Relaxed structures: P63/mmc Zr(10-11) on P213 CoSi(100)

3 cells of Zr(10-11) on 3 of CoSi(100), with [2-1-1-3] along [011]; the film is strained by +3.4% and −2.2% in the plane and −0.6% along its normal. The learned potential PET-MAD placed the film on the substrate, for up to three pairs of terminations. DFT then relaxed up to 6 Å on each side of the interface, with the rest of the substrate held and the rest of the film rigid, and the same atoms of each slab alone.

The interface (Co36Si36Zr30), relaxed in r2SCAN+rVV10:
102
Lattice="4.3759 4.3759 0 -8.7518 4.3759 0 0 0 38.4" pbc="T T F"
Si -1.705 2.561 7.407
Si -6.081 6.937 7.407
Si -1.705 6.937 7.407
Co 0.474 1.757 7.474
Co -3.902 6.132 7.474
Co 0.474 6.132 7.474
Si -3.958 3.941 8.05
Si 0.418 3.941 8.05
Si -3.958 8.317 8.05
Co -6.108 4.793 8.283
Co -1.732 4.793 8.283
Co 2.644 4.793 8.283
Si -0.408 1.772 9.55
Si -4.784 6.148 9.55
Si -0.408 6.148 9.55
Co -2.637 2.651 9.562
Co 1.739 2.651 9.562
Co -2.637 7.027 9.562
Co -4.836 3.902 10.443
Co -0.46 3.902 10.443
Si -6.983 4.781 10.364
Si -2.607 4.781 10.364
Si 1.769 4.781 10.364
Co -4.836 8.278 10.443
Co 0.455 1.722 11.696
Si -1.78 2.591 11.736
Co -3.921 6.098 11.696
Co 0.455 6.098 11.696
Si -6.156 6.967 11.736
Si -1.78 6.967 11.736
Si -3.966 3.966 12.551
Si 0.41 3.966 12.551
Co -6.108 4.831 12.596
Co -1.732 4.832 12.596
Co 2.644 4.832 12.596
Si -3.966 8.342 12.551
Si -0.41 1.778 13.919
Co -2.644 2.644 13.873
Co 1.732 2.644 13.873
Si -4.786 6.154 13.919
Si -0.41 6.154 13.919
Co -2.644 7.019 13.873
Si -6.983 4.783 14.728
Si -2.592 4.782 14.735
Si 1.775 4.785 14.732
Co -4.834 3.914 14.777
Co -0.457 3.916 14.792
Co 3.914 3.917 14.783
Co -3.915 6.098 16.045
Co 0.456 1.734 16.074
Si -1.774 2.602 16.115
Si 2.589 2.601 16.122
Co 0.458 6.083 16.055
Si -1.762 6.955 16.121
Si -3.971 3.964 16.897
Si 0.417 3.962 16.948
Co -6.141 4.817 16.928
Si -3.976 8.337 16.921
Co -1.713 4.829 17.01
Co 2.65 4.827 16.964
Co -2.684 2.685 18.215
Co -2.695 6.993 18.238
Co 1.727 2.652 18.314
Si -4.809 6.151 18.259
Si -0.427 1.774 18.355
Si -0.496 6.114 18.484
Co -4.893 3.913 19.036
Si 1.743 4.915 19.044
Si -7.027 4.795 19.064
Co -0.472 3.89 19.232
Si -2.711 4.824 19.213
Co -4.841 8.283 19.172
Zr -3.483 2.549 20.877
Zr -5.09 5.65 20.933
Zr -2.356 7.32 21.049
Zr 0.171 1.375 21.103
Zr 2.077 3.83 21.341
Zr -1.004 4.409 21.554
Zr -1.913 1.801 23.462
Zr -3.31 4.825 23.454
Zr -4.684 7.748 23.498
Zr -6.423 5.046 23.759
Zr -0.633 6.523 23.773
Zr 0.855 3.422 23.962
Zr 0.038 1.077 25.875
Zr -1.421 3.994 25.875
Zr -2.88 6.912 25.875
Zr -4.525 4.15 26.297
Zr 1.31 5.609 26.297
Zr -5.983 7.067 26.297
Zr 0.468 3.167 28.292
Zr -6.825 4.626 28.292
Zr -0.991 6.085 28.292
Zr -2.683 3.483 28.806
Zr 3.152 4.942 28.806
Zr -4.141 6.4 28.806
Zr 2.204 2.328 30.651
Zr -5.089 3.786 30.651
Zr 0.746 5.245 30.651
Zr -0.877 2.657 31.053
Zr -8.17 4.116 31.053
Zr -2.335 5.575 31.053

The strained slab of P63/mmc Zr(10-11) alone (Zr30), relaxed in r2SCAN+rVV10:
30
Lattice="4.3759 4.3759 0 -8.7518 4.3759 0 0 0 23.04" pbc="T T F"
Zr -3.751 2.61 6.523
Zr 2.083 4.069 6.523
Zr -5.21 5.53 6.521
Zr 0.436 1.473 6.943
Zr -1.024 4.387 6.945
Zr -2.48 7.31 6.945
Zr -1.917 1.752 8.821
Zr -3.378 4.667 8.82
Zr -4.834 7.585 8.821
Zr 0.771 3.488 9.285
Zr -6.523 4.947 9.284
Zr -0.689 6.404 9.285
Zr -0.026 1.069 11.307
Zr -1.485 3.986 11.307
Zr -2.943 6.904 11.307
Zr -4.589 4.142 11.729
Zr 1.246 5.601 11.729
Zr -6.047 7.059 11.729
Zr 0.404 3.159 13.725
Zr -6.889 4.618 13.725
Zr -1.055 6.077 13.725
Zr -2.747 3.475 14.238
Zr 3.088 4.934 14.238
Zr -4.205 6.392 14.238
Zr 2.14 2.32 16.083
Zr -5.153 3.779 16.083
Zr 0.682 5.237 16.083
Zr -0.94 2.649 16.486
Zr -2.399 5.567 16.486
Zr -3.858 8.484 16.486
